Relaxed structures: PbZrO3/Sr0.5Pb0.5ZrO3 on LaInO3(001)

Each layer is strained to the substrate's lattice, and an alloy is one ordered cell. In a superlattice, the layers' middles were held while the interfaces relaxed.

Bulk PbZrO3, strained in its (001) plane, started from a⁻a⁻c⁻ tilts (PbZrO3), relaxed in r2SCAN:
{"group": "C2/c", "cell": {"a": 10.131, "b": 5.839, "c": 5.839, "beta": 124.84}, "sites": [["O", "4e", 0, 0.3064, 0.75], ["O", "8f", 0.2259, 0.0432, 0.683], ["Pb", "4e", 0, 0.2587, 0.25], ["Zr", "4c", 0.25, 0.25, 0]]}

Bulk Sr0.5Pb0.5ZrO3, strained in its (001) plane, started from a⁻a⁻c⁺ tilts (Sr0.5Pb0.5ZrO3), relaxed in r2SCAN:
{"group": "P2_1/m", "cell": {"a": 5.839, "b": 8.228, "c": 5.839, "beta": 90.0}, "sites": [["O", "2e", 0.0732, 0.75, 0.0129], ["O", "2e", 0.4281, 0.75, 0.5118], ["O", "4f", 0.2211, 0.0433, 0.2792], ["O", "4f", 0.2868, 0.0343, 0.7864], ["Pb", "2e", 0.0098, 0.25, 0.5142], ["Sr", "2e", 0.4952, 0.25, 0.0259], ["Zr", "2a", 0, 0, 0], ["Zr", "2d", 0.5, 0, 0.5]]}

Bulk Sr0.5Pb0.5ZrO3, strained in its (001) plane, started from a⁻a⁻c⁻ tilts (Sr0.5Pb0.5ZrO3), relaxed in r2SCAN:
{"group": "Pmma", "cell": {"a": 8.205, "b": 5.839, "c": 5.839}, "sites": [["O", "2e", 0.25, 0, 0.4237], ["O", "2f", 0.25, 0.5, 0.081], ["O", "8l", 0.0453, 0.2534, 0.7464], ["Pb", "2e", 0.25, 0, 0.978], ["Sr", "2f", 0.25, 0.5, 0.5081], ["Zr", "2b", 0, 0.5, 0], ["Zr", "2c", 0, 0, 0.5]]}

A superlattice of the two layers (72 O, 17 Pb, 7 Sr and 24 Zr atoms), relaxed in r2SCAN:
120
Lattice="5.839 0 0 0 5.839 0 0 0 49.4837" pbc="T T T"
Zr 2.925 2.965 -0.004
O 4.177 1.263 0.267
O 4.56 4.202 0.257
Pb 2.98 0.137 2.043
O 0.352 0.183 2.064
Pb 0.023 2.693 2.083
O 2.509 2.767 2.068
O 4.179 1.267 3.835
O 4.565 4.189 3.872
Zr 2.93 2.958 4.133
Zr 5.838 5.804 4.145
O 1.243 1.665 4.431
O 1.636 4.561 4.416
Pb 2.908 0.15 6.197
O 5.428 0.071 6.203
O 3.293 2.781 6.198
Pb 0.057 2.889 6.19
O 1.26 1.658 7.963
O 1.66 4.577 7.963
Zr 0 0 8.27
Zr 2.92 2.92 8.27
O 4.179 1.262 8.577
O 4.579 4.181 8.577
O 0.407 0.049 10.337
Pb 5.802 2.84 10.337
O 2.513 2.969 10.337
Pb 2.957 5.759 10.337
O 4.179 1.262 12.098
O 4.579 4.181 12.098
Zr 0 0 12.405
Zr 2.92 2.92 12.405
O 1.26 1.658 12.711
O 1.66 4.577 12.711
Pb 2.882 0.08 14.472
O 3.326 2.87 14.472
Pb 0.037 2.999 14.472
O 5.432 5.79 14.472
O 1.259 1.656 16.225
O 1.651 4.567 16.246
Zr 2.93 2.947 16.536
Zr 0 5.823 16.532
O 4.187 1.266 16.828
O 4.585 4.176 16.828
Pb 2.973 0.122 18.63
O 0.367 0.163 18.612
Pb 0.001 2.731 18.594
O 2.516 2.782 18.604
O 4.179 1.259 20.402
O 4.574 4.191 20.411
Zr 2.924 2.961 20.677
Zr 0.012 5.786 20.682
O 1.291 1.631 20.999
O 1.68 4.595 20.969
Sr 2.901 0.157 22.739
O 5.438 0.153 22.739
Pb 0.037 2.741 22.731
O 3.287 2.794 22.731
O 1.302 1.637 24.483
O 1.694 4.623 24.531
Zr 2.924 2.928 24.802
Zr 0.013 5.786 24.802
O 4.216 1.308 25.113
O 4.508 4.268 25.119
Pb 5.802 2.683 26.845
Sr 2.957 5.703 26.848
O 0.431 0.164 26.854
O 2.49 2.983 26.853
O 4.196 1.292 28.6
O 4.509 4.259 28.573
Zr 2.927 2.928 28.904
Zr -0.001 5.803 28.918
O 1.672 4.607 29.186
O 1.289 1.642 29.253
O 5.417 0.036 30.968
Sr 2.892 0.144 30.966
O 3.318 2.833 30.968
Pb 0.064 2.883 30.96
O 1.291 1.631 32.671
O 1.675 4.592 32.745
Zr 0 0 33.027
Zr 2.92 2.92 33.027
O 4.164 1.247 33.309
O 4.548 4.208 33.383
O 0.427 0.075 35.084
Pb 5.782 2.836 35.084
O 2.5 2.989 35.084
Sr 2.948 5.688 35.084
O 4.548 4.208 36.785
O 4.164 1.247 36.859
Zr 0 0 37.141
Zr 2.92 2.92 37.141
O 1.675 4.592 37.423
O 1.291 1.631 37.497
Sr 2.891 0.151 39.198
O 3.339 2.85 39.198
Pb 0.057 3.003 39.198
O 5.412 5.764 39.198
O 1.285 1.641 40.901
O 1.675 4.602 40.973
Zr 5.838 5.822 41.247
Zr 2.923 2.926 41.257
O 4.179 1.267 41.546
O 4.53 4.232 41.604
O 0.431 0.146 43.309
Pb 5.795 2.718 43.316
O 2.489 2.983 43.308
Sr 2.955 5.696 43.314
O 4.209 1.3 45.049
O 4.514 4.259 45.036
Zr 2.922 2.925 45.359
Zr 0.012 5.791 45.357
O 1.694 4.619 45.631
O 1.302 1.634 45.683
O 5.436 0.149 47.421
Sr 2.9 0.157 47.421
Pb 0.039 2.747 47.433
O 3.283 2.794 47.429
O 1.284 1.633 49.166
O 1.669 4.59 49.184
Zr 0.008 5.782 49.473
